Relaxed structures: Fm-3m NaCl(100) on R-3c LaAlO3(01-12)

2 cells of NaCl(100) on 1 of LaAlO3(01-12), with [010] along [01-1-1]; the film is strained by −3.6% and −3.8% in the plane and +1.6% along its normal. The learned potential PET-MAD placed the film on the substrate, for up to three pairs of terminations. DFT then relaxed up to 6 Å on each side of the interface, with the rest of the substrate held and the rest of the film rigid, and the same atoms of each slab alone.

The interface (10 Al, 14 Cl, 10 La, 14 Na and 30 O atoms), relaxed in r2SCAN+rVV10:
78
Lattice="5.3394 0 0 0 5.3496 0 0 0 51.84" pbc="T T F"
O 5.307 0.325 6.571
La 5.307 2.429 6.843
O 1.272 3.896 8.364
O 3.967 3.921 8.354
Al 5.299 5.266 8.363
O 1.316 1.389 8.604
O 3.975 1.41 8.607
Al 2.634 2.71 8.688
La 2.624 0.03 10.303
O 5.309 5.194 10.335
La 5.296 2.684 10.428
O 2.642 2.849 10.456
O 3.899 1.262 12.176
O 1.229 1.413 12.176
Al 5.309 0 12.282
Al 2.639 2.675 12.282
O 4.049 3.937 12.389
O 1.38 4.087 12.389
La 2.644 0 14.172
O 5.314 0.15 14.172
O 2.644 2.524 14.172
La 5.314 2.675 14.172
O 1.239 3.937 15.955
O 3.909 4.087 15.955
Al 5.319 0 16.061
Al 2.649 2.675 16.061
O 1.39 1.262 16.168
O 4.06 1.413 16.168
La 2.654 0 17.951
La 5.324 2.675 17.951
O 2.654 2.825 17.951
O 5.324 5.199 17.951
O 3.919 1.262 19.734
O 1.249 1.413 19.734
Al 2.659 2.672 19.819
Al 5.328 0.005 19.857
O 4.063 3.948 19.955
O 1.395 4.092 19.969
O 2.661 2.496 21.669
La 0.001 2.672 21.693
O 5.325 0.162 21.797
La 2.671 5.33 21.826
Al 2.665 2.651 23.436
O 1.33 3.95 23.512
O 3.983 3.962 23.519
Al 5.335 0.042 23.774
O 1.33 1.429 23.774
O 4.014 1.444 23.771
La 5.335 2.816 25.262
O 5.334 5.031 25.575
Na 5.32 5.223 27.807
Cl 5.32 2.516 28.294
Cl 2.651 5.139 28.38
Na 2.651 2.461 28.672
Na 2.647 5.128 31.199
Cl 5.317 5.137 31.21
Cl 2.647 2.454 31.316
Na 5.317 2.462 31.277
Na 2.647 2.453 34.081
Cl 5.316 2.453 34.081
Cl 2.647 5.128 34.081
Na 5.316 5.128 34.081
Cl 2.647 2.453 36.902
Na 5.316 2.453 36.902
Na 2.647 5.128 36.902
Cl 5.316 5.128 36.902
Na 2.647 2.453 39.723
Cl 5.316 2.453 39.723
Cl 2.647 5.128 39.723
Na 5.316 5.128 39.723
Cl 2.653 2.456 42.528
Cl 5.323 5.131 42.528
Na 5.324 2.457 42.565
Na 2.654 5.132 42.565
Na 2.652 2.457 45.294
Na 5.322 5.132 45.294
Cl 5.323 2.456 45.418
Cl 2.653 5.131 45.418

The strained slab of Fm-3m NaCl(100) alone (14 Cl and 14 Na atoms), relaxed in r2SCAN+rVV10:
28
Lattice="5.3394 0 0 0 5.3496 0 0 0 30.24" pbc="T T F"
Cl 5.308 2.377 6.61
Cl 2.637 5.053 6.606
Na 2.639 2.382 6.735
Na 5.306 5.055 6.729
Na 2.635 5.055 9.447
Cl 2.636 2.376 9.495
Na 5.307 2.378 9.454
Cl 5.303 5.05 9.492
Na 2.634 2.38 12.297
Cl 5.303 2.38 12.297
Cl 2.634 5.055 12.297
Na 5.303 5.055 12.297
Cl 2.634 2.38 15.118
Na 5.303 2.38 15.118
Na 2.634 5.055 15.118
Cl 5.303 5.055 15.118
Na 2.634 2.38 17.939
Cl 5.303 2.38 17.939
Cl 2.634 5.055 17.939
Na 5.303 5.055 17.939
Cl 2.641 2.382 20.744
Cl 5.31 5.057 20.744
Na 5.311 2.384 20.781
Na 2.641 5.059 20.781
Na 2.64 2.383 23.51
Na 5.309 5.058 23.51
Cl 5.31 2.383 23.634
Cl 2.64 5.057 23.634
